Relaxed crystal structures

Ti4TaC5 (I4/mmm), relaxed in r2SCAN:
{"group": "I4/mmm", "cell": {"a": 3.086, "c": 21.762}, "sites": [["Ti", "4e", 0, 0, 0.201], ["Ti", "4e", 0, 0, 0.3968], ["Ta", "2a", 0, 0, 0], ["C", "2b", 0, 0, 0.5], ["C", "4e", 0, 0, 0.101], ["C", "4e", 0, 0, 0.2997]]}

Zr4TaC5 (I4/mmm), relaxed in r2SCAN:
{"group": "I4/mmm", "cell": {"a": 3.295, "c": 23.268}, "sites": [["Zr", "4e", 0, 0, 0.1995], ["Zr", "4e", 0, 0, 0.4014], ["Ta", "2a", 0, 0, 0], ["C", "2b", 0, 0, 0.5], ["C", "4e", 0, 0, 0.0956], ["C", "4e", 0, 0, 0.3008]]}

Hf4NbC5 (I4/mmm), relaxed in r2SCAN:
{"group": "I4/mmm", "cell": {"a": 3.26, "c": 22.994}, "sites": [["Hf", "4e", 0, 0, 0.1997], ["Hf", "4e", 0, 0, 0.4009], ["Nb", "2a", 0, 0, 0], ["C", "2b", 0, 0, 0.5], ["C", "4e", 0, 0, 0.0976], ["C", "4e", 0, 0, 0.3005]]}
